Relaxed structures: GaP0.5Sb0.5/AlP on GaAs0.605P0.395(001)

Each layer is strained to the substrate's lattice, and an alloy is one quasirandom cell.

Bulk GaP0.5Sb0.5, strained in its (001) plane (16 Ga, 8 P and 8 Sb atoms), relaxed in r2SCAN+rVV10:
32
Lattice="7.8715 0 0 0 7.8715 0 0 0 11.8594" pbc="T T T"
Ga 7.725 3.779 0.739
Ga 7.854 0.113 0.893
Ga 4.141 3.946 0.903
Ga 3.918 0.025 1.054
P 5.937 0.032 2.298
P 1.905 0.064 2.308
Sb 1.946 3.916 2.272
P 5.986 3.886 2.315
Ga 6.025 5.906 3.577
Ga 5.927 1.944 3.705
Ga 1.804 6.067 3.704
Ga 1.965 1.846 3.837
P 3.986 1.886 5.098
P 7.839 1.934 5.114
Sb 3.954 5.925 5.14
P 7.808 5.967 5.103
Ga 7.848 3.953 6.357
Ga 7.76 0.016 6.519
Ga 3.926 3.731 6.509
Ga 4.093 0.147 6.674
Sb 1.944 0.038 8.108
P 5.976 0.09 8.057
Sb 1.9 3.85 8.073
Sb 5.936 3.912 8.081
Ga 5.917 6.101 9.451
Ga 6.038 1.833 9.636
Ga 2.006 5.865 9.636
Ga 1.77 1.955 9.821
Sb 3.96 1.936 11.19
P 7.782 1.896 11.215
Sb 7.833 5.929 11.164
Sb 4.021 5.971 11.199

Bulk AlP, strained in its (001) plane (AlP), relaxed in r2SCAN+rVV10:
{"group": "I-4m2", "cell": {"a": 3.936, "c": 5.357}, "sites": [["Al", "2a", 0, 0, 0], ["P", "2d", 0, 0.5, 0.75]]}

A superlattice of the two layers (24 Al, 24 Ga, 38 P and 10 Sb atoms), relaxed in r2SCAN:
96
Lattice="7.8715 0 0 0 7.8715 0 0 0 33.8823" pbc="T T T"
Ga 7.863 0.028 0.848
Ga 4.06 3.942 0.799
Ga 7.774 3.903 0.753
Ga 3.939 0.004 0.889
P 1.943 0.036 2.234
P 5.921 0.014 2.22
P 5.936 3.911 2.224
Sb 1.96 3.93 2.301
Ga 5.989 5.905 3.533
Ga 5.918 1.949 3.626
Ga 1.835 6.088 3.702
Ga 1.969 1.817 3.789
P 3.991 1.88 5.065
P 7.829 1.927 5.063
P 7.798 5.97 5.056
Sb 3.963 5.932 5.155
Ga 7.846 3.952 6.328
Ga 7.748 0.017 6.495
Ga 3.925 3.721 6.5
Ga 4.096 0.157 6.674
Sb 1.935 0.04 8.104
P 5.978 0.091 8.06
Sb 1.895 3.849 8.07
Sb 5.94 3.909 8.077
Ga 5.918 6.102 9.464
Ga 6.038 1.833 9.649
Ga 2.005 5.866 9.649
Ga 1.773 1.953 9.833
Sb 3.964 1.932 11.222
P 7.782 1.892 11.232
Sb 7.831 5.937 11.194
Sb 4.023 5.978 11.228
Ga 7.711 3.772 12.62
Ga 7.86 0.125 12.802
Ga 4.152 3.948 12.798
Ga 3.921 0.026 12.973
Sb 1.938 3.908 14.136
P 5.949 0.042 14.232
P 1.903 0.072 14.243
P 5.993 3.882 14.231
Ga 6.057 5.904 15.509
Ga 1.784 6.033 15.595
Ga 5.926 1.953 15.67
Ga 1.966 1.887 15.762
Sb 3.944 5.91 16.999
P 3.964 1.94 17.072
P 7.857 1.951 17.086
P 7.836 5.926 17.072
Al 7.869 3.932 18.418
Al 7.847 0.006 18.452
Al 3.934 3.804 18.52
Al 3.962 0.113 18.554
P 1.944 0.017 19.828
P 1.941 3.913 19.823
P 5.927 3.915 19.828
P 5.93 0.02 19.873
Al 1.939 1.965 21.203
Al 5.93 1.977 21.219
Al 1.967 5.901 21.165
Al 5.905 5.894 21.18
P 3.931 1.97 22.532
P 0.004 5.899 22.532
P 3.932 5.899 22.526
P 0.003 1.969 22.582
Al 0.002 3.945 23.907
Al 3.934 3.936 23.889
Al 0 7.859 23.903
Al 3.935 7.869 23.885
P 1.972 3.938 25.247
P 5.9 3.938 25.248
P 1.971 7.867 25.248
P 5.899 7.867 25.248
Al 1.969 1.97 26.596
Al 5.903 1.967 26.601
Al 1.97 5.9 26.6
Al 5.901 5.902 26.605
P 0.004 1.972 27.952
P 3.932 1.971 27.952
P 0.004 5.899 27.953
P 3.932 5.898 27.951
Al 0.012 0 29.299
Al 0.001 3.936 29.316
Al 3.935 3.938 29.311
Al 3.926 7.867 29.293
P 5.901 7.868 30.617
P 1.971 3.939 30.673
P 5.9 3.94 30.666
P 1.974 7.867 30.667
Al 5.888 1.941 31.978
Al 1.981 1.967 32.017
Al 1.971 5.904 32.036
Al 5.906 5.932 31.998
P 7.85 1.943 33.311
P 3.955 1.951 33.366
P 3.959 5.929 33.369
P 7.855 5.924 33.362
